Relaxed structures: P41212 MgAs4(100) on I-42d AgAlS2(110)

2 cells of MgAs4(100) on 4 of AgAlS2(110), with [010] along [001]; the film is strained by +1.9% and −4.8% in the plane and +1.8% along its normal. The learned potential PET-MAD placed the film on the substrate, for up to three pairs of terminations. DFT then relaxed up to 6 Å on each side of the interface, with the rest of the substrate held and the rest of the film rigid, and the same atoms of each slab alone.

The strained slab of P41212 MgAs4(100) alone (144 As and 36 Mg atoms), relaxed in r2SCAN+rVV10:
180
Lattice="-8.083 6.348 0 -9.9708 -12.696 0 0 0 40.32" pbc="T T F"
As -7.922 -8.627 7.112
As -11.964 -5.453 7.112
Mg -10.388 -9.418 7.17
Mg -14.43 -6.244 7.17
As -1.178 0.798 7.703
As -5.219 3.972 7.702
As -11.778 -7.527 8.277
As -15.819 -4.353 8.277
As -3.412 0.938 8.759
As -7.452 4.112 8.759
Mg -7.838 -6.975 9.199
Mg -11.88 -3.801 9.199
As -9.782 -11.303 9.59
As -13.824 -8.129 9.59
As -10.237 -7.529 10.141
As -14.279 -4.355 10.141
As -7.385 -4.517 10.337
As -11.429 -1.342 10.335
As -3.24 -0.815 10.501
As -7.281 2.358 10.5
As -3.274 2.447 10.655
As -7.316 5.621 10.655
As -5.48 -1.115 10.918
As -9.521 2.059 10.919
As -6.767 -8.592 11.09
As -10.809 -5.419 11.09
As -5.185 -4.676 11.428
As -9.23 -1.503 11.428
Mg -10.793 -9.655 11.657
Mg -14.834 -6.481 11.657
Mg -5.232 1.496 12.24
Mg -9.274 4.67 12.24
As -8.707 -5.064 12.299
As -12.748 -1.89 12.299
As -8.401 -8.927 12.822
As -12.442 -5.753 12.822
As -5.377 -2.646 12.861
As -9.418 0.528 12.861
As -1.192 0.845 13.184
As -5.234 4.019 13.184
As -5.32 -6.148 13.366
As -9.361 -2.974 13.367
As -11.73 -7.882 13.683
As -15.771 -4.708 13.683
As -3.138 -2.754 13.818
As -7.179 0.42 13.818
As -3.339 0.9 14.277
As -7.38 4.074 14.277
Mg -7.785 -6.825 14.374
Mg -11.827 -3.651 14.374
Mg -7.322 -2.069 14.946
Mg -11.364 1.105 14.946
As -9.72 -11.392 15.052
As -13.762 -8.218 15.052
As -10.159 -7.533 15.504
As -14.2 -4.359 15.504
As -3.185 -1.154 15.645
As -7.226 2.02 15.645
As -7.36 -4.613 15.912
As -11.401 -1.439 15.912
As -3.22 2.407 16.164
As -7.261 5.581 16.164
As -6.784 -8.588 16.431
As -10.826 -5.414 16.431
As -5.411 -1.02 16.567
As -9.453 2.154 16.567
As -5.208 -4.674 17.017
As -9.25 -1.5 17.017
Mg -10.729 -9.648 17.118
Mg -14.77 -6.474 17.118
Mg -5.268 1.468 17.698
Mg -9.309 4.642 17.698
As -8.793 -5.079 17.801
As -12.835 -1.905 17.801
As -8.355 -8.938 18.251
As -12.397 -5.764 18.251
As -5.365 -2.624 18.391
As -9.407 0.55 18.391
As -1.188 0.841 18.663
As -5.229 4.015 18.663
As -5.328 -6.18 18.906
As -9.37 -3.006 18.906
As -11.73 -7.882 19.179
As -15.771 -4.708 19.179
As -3.138 -2.754 19.315
As -7.179 0.42 19.315
As -3.339 0.9 19.774
As -7.38 4.074 19.774
Mg -7.785 -6.825 19.87
Mg -11.827 -3.651 19.87
Mg -7.322 -2.069 20.442
Mg -11.364 1.105 20.442
As -9.72 -11.392 20.548
As -13.762 -8.218 20.548
As -10.159 -7.533 21
As -14.2 -4.359 21
As -3.185 -1.154 21.141
As -7.226 2.02 21.141
As -7.36 -4.613 21.408
As -11.401 -1.439 21.408
As -3.22 2.407 21.66
As -7.261 5.581 21.66
As -6.784 -8.588 21.927
As -10.826 -5.414 21.927
As -5.411 -1.02 22.063
As -9.453 2.154 22.063
As -5.208 -4.674 22.513
As -9.25 -1.5 22.513
Mg -10.729 -9.648 22.615
Mg -14.77 -6.474 22.615
Mg -5.268 1.468 23.194
Mg -9.309 4.642 23.194
As -8.793 -5.079 23.297
As -12.835 -1.905 23.297
As -8.355 -8.938 23.747
As -12.397 -5.764 23.747
As -5.365 -2.624 23.887
As -9.407 0.55 23.887
As -1.188 0.841 24.16
As -5.229 4.015 24.16
As -5.328 -6.18 24.402
As -9.37 -3.006 24.402
As -11.73 -7.882 24.675
As -15.771 -4.708 24.675
As -3.138 -2.754 24.811
As -7.179 0.42 24.811
As -3.339 0.9 25.27
As -7.38 4.074 25.27
Mg -7.785 -6.825 25.366
Mg -11.827 -3.651 25.366
Mg -7.322 -2.069 25.938
Mg -11.364 1.105 25.938
As -9.72 -11.392 26.045
As -13.762 -8.218 26.045
As -10.159 -7.533 26.496
As -14.2 -4.359 26.496
As -3.185 -1.154 26.637
As -7.226 2.02 26.637
As -7.36 -4.613 26.905
As -11.401 -1.439 26.905
As -3.214 2.409 27.135
As -7.256 5.583 27.135
As -6.805 -8.593 27.47
As -10.847 -5.419 27.47
As -5.417 -0.958 27.476
As -9.459 2.216 27.476
As -5.184 -4.758 27.97
As -9.225 -1.584 27.97
Mg -10.759 -9.663 28.114
Mg -14.801 -6.489 28.114
Mg -5.247 1.548 28.671
Mg -9.289 4.722 28.671
As -8.771 -5.116 28.833
As -12.812 -1.942 28.833
As -5.321 -2.648 29.186
As -9.363 0.526 29.186
As -8.343 -8.993 29.3
As -12.385 -5.819 29.3
As -1.23 0.859 29.694
As -5.272 4.033 29.694
As -5.371 -6.189 29.914
As -9.412 -3.015 29.914
As -11.815 -7.976 30.006
As -15.857 -4.802 30.006
As -3.151 -2.708 30.143
As -7.192 0.466 30.143
As -3.416 0.912 30.718
As -7.457 4.086 30.718
Mg -7.153 -1.996 31.02
Mg -11.195 1.178 31.02
As -9.671 -11.39 31.527
As -13.713 -8.216 31.527
As -3.541 -1.224 32.008
As -7.583 1.95 32.008
As -3.163 2.376 32.636
As -7.205 5.55 32.636
As -5.625 -1.516 33.127
Mg -5.397 1.063 33.09
As -9.667 1.658 33.127
Mg -9.438 4.237 33.09
